Relaxed structures from a DFT study of one Ga atom on free-standing monolayer 1H-MoS2 with two neighbouring S vacancies in the upper face

They can include metastable forms and reference structures, such as a clean host or a free molecule. Learned potentials proposed many of the starting structures, and made any amorphous part.

A slab (GaMo27S52, net moment 1 μB), relaxed in r2SCAN+rVV10:
80
Lattice="14.2758 8.2421 0 -14.2758 8.2421 0 0 0 17" pbc="T T F"
S -0.826 1.36 6.393
S 2.377 1.414 6.431
S 0.766 15.076 6.39
S -2.413 4.113 6.501
S 0.795 4.131 6.476
S -10.309 6.871 6.483
S -0.808 6.883 6.54
S 0.787 9.608 6.549
S 10.315 9.633 6.525
S -0.819 12.337 6.492
S 2.391 12.327 6.48
S -2.334 15.133 6.489
S -5.564 4.121 6.569
S 3.972 4.119 6.575
S 7.139 4.127 6.599
S -7.152 6.882 6.574
S -3.988 6.874 6.572
S 2.387 6.865 6.562
S 5.565 6.863 6.595
S 8.745 6.878 6.584
S -8.741 9.631 6.579
S -5.567 9.628 6.595
S -2.401 9.618 6.567
S 3.974 9.6 6.569
S 7.147 9.611 6.581
S -3.964 12.378 6.578
S 5.558 12.353 6.554
Mo 0.717 2.247 7.95
Mo -12.006 7.821 7.916
Mo -0.699 16.077 7.945
Mo -2.318 2.272 8.015
Mo 0.785 13.277 7.97
Mo 3.906 2.273 8.106
Mo -7.153 5.042 8.122
Mo -3.968 5.026 8.111
Mo -0.804 5.01 8.052
Mo 2.36 5.015 8.098
Mo 5.545 5.031 8.15
Mo 8.742 5.051 8.145
Mo -8.768 7.792 8.106
Mo -5.568 7.787 8.14
Mo -2.389 7.783 8.118
Mo 0.786 7.776 8.106
Mo 3.963 7.777 8.135
Mo 7.158 7.789 8.145
Mo 10.382 7.815 8.094
Mo -3.964 10.546 8.137
Mo -0.796 10.538 8.099
Mo 2.371 10.534 8.097
Mo 5.551 10.533 8.126
Mo 8.743 10.536 8.124
Mo -2.33 13.319 8.084
Mo 3.929 13.285 8.06
Mo -7.158 10.536 8.152
S 2.14 1.277 9.586
S 0.725 4.011 9.584
S -2.329 4.053 9.615
S -0.797 6.829 9.643
S -10.484 6.895 9.569
S 12.101 6.986 9.593
S 10.426 9.63 9.631
S -0.743 12.43 9.62
S 2.329 12.425 9.612
S -5.552 4.125 9.677
S 3.919 4.093 9.677
S 7.142 4.129 9.705
S 2.356 6.842 9.669
S -7.184 6.874 9.678
S -3.965 6.854 9.679
S 5.555 6.871 9.699
S 8.792 6.899 9.678
S -8.789 9.607 9.678
S -5.557 9.623 9.699
S -2.368 9.622 9.675
S 0.787 9.617 9.655
S 3.95 9.627 9.675
S 7.154 9.628 9.689
S -3.913 12.406 9.674
S 5.508 12.387 9.655
Ga 1.081 15.02 10.61

A slab (GaMo27S52, net moment 1 μB), relaxed in r2SCAN+rVV10:
80
Lattice="14.2758 8.2421 0 -14.2758 8.2421 0 0 0 17" pbc="T T F"
Ga 13.497 7.794 5.905
S -0.802 1.395 7.774
S 2.432 1.404 7.808
S 11.891 6.867 7.835
S 0.805 15.096 7.776
S -2.404 4.12 7.893
S 0.814 4.135 7.869
S -10.287 6.88 7.869
S -0.797 6.874 7.949
S 10.288 9.639 7.892
S -0.783 12.336 7.895
S 2.363 12.345 7.895
S 5.554 12.358 7.949
S -5.562 4.126 7.959
S 3.984 4.125 7.964
S 7.143 4.125 7.989
S -7.132 6.876 7.966
S -3.972 6.873 7.972
S 2.388 6.871 7.966
S 5.553 6.867 7.99
S 8.719 6.872 7.964
S -8.712 9.631 7.964
S -5.551 9.62 7.99
S -2.383 9.613 7.971
S 0.791 9.606 7.961
S 3.965 9.609 7.972
S 7.131 9.615 7.971
S -3.965 12.359 7.964
Mo 0.793 2.218 9.311
Mo -11.956 7.817 9.313
Mo 13.506 7.802 9.295
Mo -2.349 2.243 9.382
Mo 0.77 13.333 9.386
Mo 3.935 2.272 9.489
Mo -7.148 5.042 9.515
Mo -3.961 5.021 9.503
Mo -0.795 4.994 9.452
Mo 2.372 5.015 9.493
Mo 5.551 5.033 9.542
Mo 8.745 5.05 9.529
Mo -8.747 7.789 9.493
Mo -5.554 7.782 9.537
Mo -2.376 7.777 9.523
Mo 0.792 7.774 9.516
Mo 3.961 7.784 9.537
Mo 7.149 7.791 9.533
Mo 10.36 7.816 9.459
Mo -7.141 10.534 9.542
Mo -3.954 10.54 9.534
Mo -0.785 10.544 9.507
Mo 2.367 10.545 9.504
Mo 5.546 10.539 9.523
Mo 8.737 10.534 9.506
Mo -2.327 13.309 9.46
Mo 3.927 13.3 9.452
S 2.189 1.263 10.973
S -2.329 4.019 10.999
S 0.748 3.975 10.963
S -0.789 6.811 11.048
S -10.457 6.902 10.965
S 12.086 6.98 10.971
S 10.418 9.612 11.015
S 5.504 12.396 11.048
S -0.742 12.46 11.016
S 2.317 12.459 11.001
S -5.547 4.118 11.066
S 3.93 4.088 11.068
S 7.152 4.13 11.094
S -3.955 6.845 11.079
S 2.362 6.837 11.074
S -7.173 6.871 11.074
S 5.556 6.872 11.094
S 8.791 6.9 11.059
S -8.77 9.603 11.068
S -5.546 9.619 11.095
S -2.36 9.623 11.08
S 0.792 9.622 11.067
S 3.95 9.638 11.08
S 7.153 9.63 11.079
S -3.906 12.407 11.059

A slab (GaMo27S52, net moment 1 μB), relaxed in r2SCAN+rVV10:
80
Lattice="14.2758 8.2421 0 -14.2758 8.2421 0 0 0 17" pbc="T T F"
Ga 0.704 0.408 5.871
S -0.814 1.369 7.816
S -11.855 9.636 7.839
S 0.776 15.098 7.82
S -2.408 4.119 7.93
S 0.805 4.134 7.9
S -10.29 6.869 7.899
S 11.912 6.878 7.881
S 10.292 9.629 7.938
S -0.787 12.344 7.943
S 2.361 12.339 7.933
S -5.561 4.121 7.996
S 3.984 4.125 7.996
S 7.146 4.124 8.023
S -7.132 6.873 8
S -3.973 6.875 8.007
S -0.8 6.876 7.985
S 2.386 6.868 8
S 5.557 6.866 8.024
S 8.729 6.87 8.003
S -8.709 9.628 7.996
S -5.548 9.622 8.025
S -2.383 9.618 8.01
S 0.789 9.607 7.998
S 3.966 9.605 8.008
S 7.136 9.61 8.008
S -3.959 12.366 8.004
S 5.556 12.351 7.984
Mo 0.778 2.222 9.345
Mo -11.956 7.796 9.347
Mo 13.496 7.797 9.35
Mo -2.349 2.248 9.425
Mo 0.778 13.331 9.431
Mo -7.148 5.039 9.549
Mo -3.962 5.022 9.539
Mo -0.799 4.995 9.487
Mo 2.369 5.01 9.525
Mo -8.751 7.786 9.525
Mo 10.368 7.807 9.504
Mo -10.339 10.513 9.521
Mo -0.785 10.545 9.548
Mo 2.368 10.541 9.541
Mo 8.739 10.53 9.546
Mo -2.329 13.319 9.506
Mo 3.928 13.293 9.486
Mo 5.551 5.03 9.574
Mo 8.744 5.048 9.568
Mo -5.556 7.782 9.571
Mo -2.378 7.779 9.559
Mo 0.791 7.772 9.551
Mo 3.961 7.779 9.571
Mo 7.153 7.787 9.571
Mo -7.142 10.533 9.574
Mo -3.954 10.543 9.572
Mo 5.548 10.533 9.558
S -2.332 4.024 11.038
S 0.744 3.973 10.997
S -10.458 6.895 11
S 12.08 6.976 11.03
S -12.089 9.5 11
S 2.323 12.452 11.041
S -5.548 4.118 11.102
S 3.929 4.083 11.1
S 7.148 4.126 11.129
S -3.957 6.846 11.114
S -0.791 6.812 11.083
S 2.362 6.831 11.107
S -7.176 6.87 11.106
S 5.556 6.867 11.129
S 8.789 6.895 11.099
S -8.773 9.601 11.099
S -5.548 9.619 11.129
S -2.362 9.624 11.118
S 0.793 9.619 11.105
S 3.951 9.632 11.115
S 7.154 9.625 11.117
S 10.419 9.613 11.058
S -3.908 12.406 11.1
S 5.506 12.391 11.083
S -0.739 12.46 11.059

A slab (GaMo27S52, net moment 1 μB), relaxed in r2SCAN+rVV10:
80
Lattice="14.2758 8.2421 0 -14.2758 8.2421 0 0 0 17" pbc="T T F"
S -0.744 1.803 6.537
S -2.652 14.916 6.696
S 2.43 1.444 6.917
S 10.208 9.697 6.897
S -2.42 4.236 6.975
S 0.842 4.158 7.034
S 3.992 4.166 7.04
S -10.29 6.882 7.016
S 8.621 6.862 6.997
S -8.672 9.646 7.024
S 7.139 4.127 7.084
S -5.576 4.181 7.057
S -7.115 6.894 7.086
S -3.957 6.91 7.11
S -0.777 6.891 7.112
S 2.383 6.878 7.124
S 5.524 6.88 7.095
S -5.53 9.621 7.111
S -2.356 9.607 7.132
S 0.809 9.603 7.139
S 3.962 9.607 7.119
S 7.087 9.643 7.061
S -3.975 12.307 7.067
S -0.761 12.304 7.052
S 2.426 12.324 7.058
S 5.54 12.385 7.099
S 0.786 15.129 7.249
Ga 12.967 8.196 7.506
Mo 0.784 2.166 8.439
Mo -2.381 2.347 8.37
Mo 10.256 7.841 8.426
Mo -11.839 7.98 8.502
Mo -10.275 10.539 8.523
Mo -0.784 5.005 8.598
Mo 2.395 5.007 8.633
Mo 5.56 5.046 8.644
Mo -7.142 5.066 8.641
Mo -3.964 5.051 8.623
Mo 8.74 5.059 8.606
Mo -8.726 7.819 8.603
Mo 7.127 7.801 8.619
Mo -7.128 10.544 8.644
Mo 8.711 10.568 8.567
Mo 0.817 13.212 8.585
Mo -2.359 13.262 8.553
Mo 3.944 13.315 8.633
Mo -5.546 7.799 8.669
Mo -2.367 7.78 8.684
Mo 0.803 7.771 8.689
Mo 3.969 7.782 8.682
Mo -3.955 10.534 8.672
Mo -0.774 10.534 8.681
Mo 2.399 10.527 8.676
Mo 5.544 10.55 8.656
Mo -0.042 15.575 9.466
S 11.976 6.995 9.974
S 10.413 9.638 9.994
S 0.789 3.93 10.082
S -2.338 4.014 10.095
S 8.79 6.932 10.11
S -10.383 6.98 10.121
S 3.956 4.048 10.161
S -5.547 4.118 10.17
S 7.166 4.148 10.188
S -3.962 6.85 10.221
S -0.783 6.802 10.215
S 2.385 6.818 10.229
S -7.167 6.896 10.197
S 5.578 6.87 10.211
S -8.78 9.628 10.16
S -5.555 9.634 10.225
S -2.365 9.623 10.24
S 0.81 9.614 10.241
S 3.984 9.623 10.238
S 7.172 9.639 10.173
S -3.926 12.42 10.167
S -0.785 12.447 10.205
S 2.372 12.416 10.207
S 5.537 12.405 10.197
S 1.214 0.717 10.463

A slab (GaMo27S52, net moment 1 μB), relaxed in r2SCAN+rVV10:
80
Lattice="14.2758 8.2421 0 -14.2758 8.2421 0 0 0 17" pbc="T T F"
S -0.793 1.363 6.454
S 2.405 1.398 6.494
S -2.396 4.102 6.54
S 0.801 4.119 6.518
S -10.314 6.888 6.517
S 11.886 6.871 6.474
S 10.317 9.643 6.54
S -0.773 12.367 6.539
S 2.347 12.37 6.539
S 0.776 15.129 6.453
S -5.555 4.127 6.59
S 3.97 4.129 6.583
S 7.132 4.126 6.592
S -7.14 6.875 6.589
S -3.969 6.868 6.596
S -0.798 6.873 6.58
S 2.377 6.874 6.59
S 5.544 6.879 6.598
S 8.712 6.878 6.573
S -8.722 9.628 6.582
S -5.553 9.616 6.598
S -2.376 9.621 6.592
S 0.789 9.622 6.591
S 3.956 9.625 6.597
S 7.137 9.628 6.592
S -3.971 12.36 6.573
S 5.547 12.368 6.58
Mo 0.775 2.24 7.997
Mo -11.954 7.805 7.996
Mo 13.475 7.788 7.968
Mo -2.325 2.253 8.055
Mo 3.952 2.29 8.123
Mo -7.148 5.045 8.142
Mo -3.959 5.022 8.14
Mo -0.795 5 8.097
Mo 2.365 5.022 8.125
Mo 5.547 5.043 8.15
Mo 8.73 5.049 8.133
Mo -8.751 7.791 8.123
Mo -2.378 7.784 8.147
Mo 0.788 7.784 8.143
Mo 7.141 7.795 8.145
Mo 10.342 7.798 8.089
Mo -7.142 10.536 8.149
Mo -3.961 10.541 8.145
Mo 5.545 10.544 8.147
Mo 8.741 10.537 8.138
Mo -0.787 10.556 8.138
Mo 2.363 10.557 8.14
Mo -2.358 13.312 8.089
Mo 3.926 13.308 8.096
Mo 0.782 13.355 8.054
Mo -5.557 7.784 8.153
Mo 3.955 7.792 8.154
S 2.272 1.319 9.639
S 0.749 4.012 9.625
S -10.433 6.897 9.624
S 11.974 6.921 9.619
S 10.405 9.605 9.649
S -0.761 12.463 9.648
S -2.331 4.04 9.651
S -5.551 4.122 9.697
S 3.944 4.113 9.69
S 7.145 4.133 9.699
S -0.794 6.83 9.679
S 2.362 6.85 9.698
S -7.169 6.875 9.697
S -3.96 6.856 9.702
S 5.552 6.878 9.705
S 8.761 6.891 9.675
S -8.748 9.612 9.69
S -5.55 9.623 9.705
S -2.37 9.631 9.699
S 0.787 9.629 9.697
S 3.95 9.64 9.702
S 7.149 9.628 9.699
S -3.934 12.396 9.675
S 5.511 12.394 9.679
S 2.326 12.459 9.65
Ga -14.097 8.34 10.547

A slab (GaMo27S52, net moment 1 μB), relaxed in r2SCAN+rVV10:
80
Lattice="14.2758 8.2421 0 -14.2758 8.2421 0 0 0 17" pbc="T T F"
S -0.825 1.869 6.578
S -2.62 14.902 6.861
S 0.829 4.214 7.12
S -2.467 4.283 7.077
S 10.206 9.661 7.064
S -5.589 4.144 7.221
S -10.208 6.789 7.15
S 8.644 6.845 7.211
S -0.796 6.948 7.22
S -11.903 9.596 7.176
S -4.027 12.304 7.242
S -0.752 12.328 7.236
S 3.962 4.07 7.298
S 7.096 4.104 7.308
S 5.524 6.832 7.313
S -7.119 6.871 7.27
S -3.993 6.929 7.252
S 2.393 6.867 7.289
S -8.755 9.627 7.298
S -5.59 9.624 7.303
S -2.39 9.636 7.277
S 0.812 9.616 7.293
S 3.961 9.586 7.31
S 7.095 9.588 7.257
S 2.391 12.325 7.264
S 5.558 12.322 7.278
S 0.74 15.121 7.463
Ga 12.962 8.273 7.62
Mo -2.368 2.4 8.472
Mo 0.616 2.337 8.562
Mo 10.324 7.817 8.612
Mo -0.817 5.055 8.684
Mo -11.752 7.707 8.697
Mo 8.728 10.534 8.74
Mo -2.379 13.243 8.709
Mo -7.135 5.029 8.817
Mo 2.349 4.996 8.803
Mo 8.721 5.041 8.814
Mo -3.981 5.062 8.758
Mo -8.719 7.767 8.811
Mo -5.559 7.79 8.845
Mo -2.389 7.799 8.813
Mo 0.789 7.777 8.829
Mo 7.14 7.767 8.828
Mo -10.395 10.47 8.822
Mo -3.984 10.532 8.841
Mo -0.787 10.532 8.832
Mo 5.558 10.505 8.847
Mo 0.835 13.239 8.809
Mo 3.974 13.267 8.81
Mo 5.523 5.007 8.875
Mo 3.959 7.761 8.872
Mo -7.171 10.527 8.871
Mo 2.388 10.521 8.861
Mo 0.134 16.111 9.584
S -2.084 15.211 10.048
S 10.484 9.635 10.147
S -2.339 4.037 10.21
S 0.663 4.008 10.244
S 1.891 1.177 10.317
S -5.522 4.095 10.334
S -0.812 6.819 10.333
S 8.842 6.92 10.305
S -3.934 12.406 10.346
S -0.8 12.421 10.342
S 3.885 4.046 10.393
S 7.145 4.131 10.413
S -3.956 6.846 10.37
S 2.346 6.811 10.393
S -10.321 6.851 10.357
S -7.142 6.854 10.387
S 5.564 6.853 10.418
S -8.8 9.581 10.392
S -5.565 9.617 10.414
S -2.382 9.618 10.389
S 0.786 9.602 10.4
S 3.974 9.602 10.422
S 7.198 9.61 10.367
S 2.384 12.403 10.403
S 5.561 12.353 10.38
